Relaxed surfaces of TiN2Be (P3m1)

Miller indices refer to the conventional cell with roughly a = 3.0 Å, c = 4.6 Å. A slab's termination, or an adsorbate's site, needn't be the most stable one. Unless it was free, the lattice is the bulk crystal's, which may come from another functional.

A (01-11) slab (14 Be, 28 N and 14 Ti atoms), relaxed in r2SCAN with the first 26 atoms held:
56
Lattice="5.5655 0 0 1.5521 5.6696 0 0 0 30.387" pbc="T T F"
Be 5.398 0.046 11.832
Be 6.174 2.881 11.832
N 1.231 1.187 12.231
N 2.007 4.021 12.231
Ti 3.152 2.184 12.339
Ti 3.928 5.019 12.339
N 3.979 0.434 12.624
N 4.755 3.269 12.624
Be 1.385 1.145 14.073
Be 2.161 3.979 14.073
N 2.783 2.285 14.472
N 3.559 5.12 14.472
Ti 3.928 0.448 14.58
Ti 4.704 3.283 14.58
N 5.531 1.533 14.865
N 6.307 4.368 14.865
Be 2.937 2.243 16.314
Be 3.713 5.078 16.314
N 3.559 0.549 16.713
N 4.335 3.384 16.713
Ti 5.48 1.547 16.821
Ti 6.256 4.382 16.821
N 1.518 2.632 17.106
N 2.294 5.466 17.106
Be 3.713 0.507 18.555
Be 4.489 3.342 18.555
Be 3.981 3.506 7.773
N 4.555 1.92 7.885
N 5.309 4.523 7.885
Ti 5.271 0.123 8.015
Ti 6.336 2.824 7.981
N 1.503 1.039 8.134
N 2.426 3.93 8.108
Be 5.404 4.579 9.637
Be 4.652 1.827 9.657
N 5.228 0.097 9.992
Ti 1.667 1.056 9.966
N 6.08 2.91 10.018
Ti 2.42 3.908 10.034
N 3.234 2.183 10.406
N 4.005 4.973 10.416
N 5.131 1.639 18.972
Ti 1.401 2.655 19.041
N 5.886 4.488 18.971
Ti 2.271 5.483 19.037
N 2.35 0.897 19.436
N 3.075 3.702 19.4
Be 5.236 1.457 20.795
Be 6.042 4.625 20.753
N 1.908 5.576 21.107
Ti 2.33 0.861 21.317
N 1.014 2.76 21.255
Ti 2.884 3.774 21.273
N 3.884 2.074 21.689
N 4.611 4.735 21.691
Be 5.094 3.173 21.96

A (11-20) slab (7 Be, 14 N and 7 Ti atoms), relaxed in r2SCAN:
28
Lattice="4.7261 0 0 0 5.0907 0 0 0 23.5173" pbc="T T F"
N 1.059 3.592 7.254
Ti 4.688 0.103 7.44
N 3.453 1.7 7.511
Be 2.578 3.118 7.591
Ti 0.121 2.66 8.596
N 3.504 4.274 8.687
N 1.027 0.868 8.758
Be 2.715 0.859 8.837
Ti 0.079 0.031 10.298
N 3.411 1.649 10.337
N 1.044 3.404 10.277
Be 2.675 3.234 10.43
N 1.043 0.826 11.759
Be 2.727 0.828 11.759
Ti 0.082 2.569 11.759
N 3.452 4.188 11.759
Be 2.675 3.234 13.087
Ti 0.079 0.031 13.22
N 3.411 1.649 13.18
N 1.044 3.404 13.24
Be 2.715 0.859 14.68
N 1.027 0.868 14.759
N 3.504 4.274 14.83
Ti 0.121 2.66 14.922
Be 2.578 3.118 15.927
N 3.453 1.7 16.006
Ti 4.688 0.103 16.077
N 1.059 3.592 16.264

A (01-11) slab (7 Be, 14 N and 7 Ti atoms), relaxed in r2SCAN with the first 12 atoms held:
28
Lattice="2.9391 0 0 -1.4696 5.368 0 0 0 28.9383" pbc="T T F"
Be 1.47 5.194 11.832
N 1.47 0.874 12.231
Ti 0 2.463 12.339
N 1.47 3.723 12.624
Be 1.47 1.033 14.073
N 0 2.081 14.472
Ti 1.47 3.67 14.58
N 0 4.93 14.865
Be 0 2.24 16.314
N 1.47 3.288 16.713
Ti 0 4.877 16.821
N 0 0.769 17.106
Be 1.47 2.831 7.738
N 0 3.784 7.815
N 1.47 1.231 7.985
Ti 1.47 5.287 8.01
Be 0 3.965 9.637
N 1.47 5.009 9.965
Ti 1.47 1.254 10.145
N 0 2.488 10.322
Be 1.471 3.404 18.577
N 0.002 4.458 18.834
Ti -0.001 0.604 19.156
N 1.472 1.943 19.402
N 0.001 0.333 21.234
Ti 1.473 2.001 21.345
Be 0.001 4.739 21.356
N 0.002 3.146 21.727

A (01-12) slab (7 Be, 14 N and 7 Ti atoms), relaxed in r2SCAN with the first 12 atoms held:
28
Lattice="2.9391 0 0 0 6.9463 0 0 0 25.638" pbc="T T F"
N 1.47 5.054 10.814
Ti 0 3.769 10.95
Be 0 1.109 11.321
N 1.47 2.23 11.361
N 0 6.919 12.545
Ti 1.47 5.634 12.682
Be 1.47 2.975 13.053
N 0 4.095 13.093
N 1.47 1.838 14.277
Ti 0 0.553 14.414
Be 0 4.84 14.784
N 1.47 5.961 14.824
N 1.47 1.192 7.362
Ti 0 0.006 7.651
N 1.47 5.432 7.958
Be 0 4.553 8.148
N 0 3.204 9.036
Ti 1.47 1.951 9.118
N 0 0.369 9.598
Be 1.47 6.21 9.639
N 0 3.751 16.021
Ti 1.47 2.478 16.125
N 0 0.876 16.567
Be 1.47 6.728 16.644
N 1.47 5.534 17.812
Ti 0 4.375 17.882
Be 0 1.785 18.043
N 1.47 2.621 18.2

A (01-13) slab (8 Be, 16 N and 8 Ti atoms), relaxed in r2SCAN with the first 12 atoms held:
32
Lattice="2.9391 0 0 -1.4696 8.9803 0 0 0 25.3353" pbc="T T F"
N 1.47 2.927 11.111
Be 0 1.82 11.287
N 0 7.757 11.369
Ti 1.47 6.522 11.751
N 0 5.092 12.45
Be 1.47 3.984 12.627
N 0 0.941 12.708
Ti 0 8.687 13.09
N 1.47 7.256 13.79
N 1.47 3.105 14.048
Be 0 6.149 13.967
Ti 0 1.871 14.43
N 1.47 1.093 7.373
Ti 0 0.009 7.906
N 0 7.551 8.527
N 0 3.436 8.691
Ti 1.47 2.248 8.899
Be 1.47 6.727 8.877
N 0 0.745 9.762
Be 0 8.681 9.964
N 1.47 5.616 10.061
Ti 0 4.31 10.335
N 1.47 0.477 15.232
N 0 5.32 15.417
Be 1.47 8.314 15.41
Ti 1.47 4.137 15.703
Be 1.47 1.618 16.469
N 0 2.516 16.587
N 1.47 7.399 16.831
Ti 0 6.285 17.138
Be 0 3.779 17.746
N 1.47 4.619 17.752
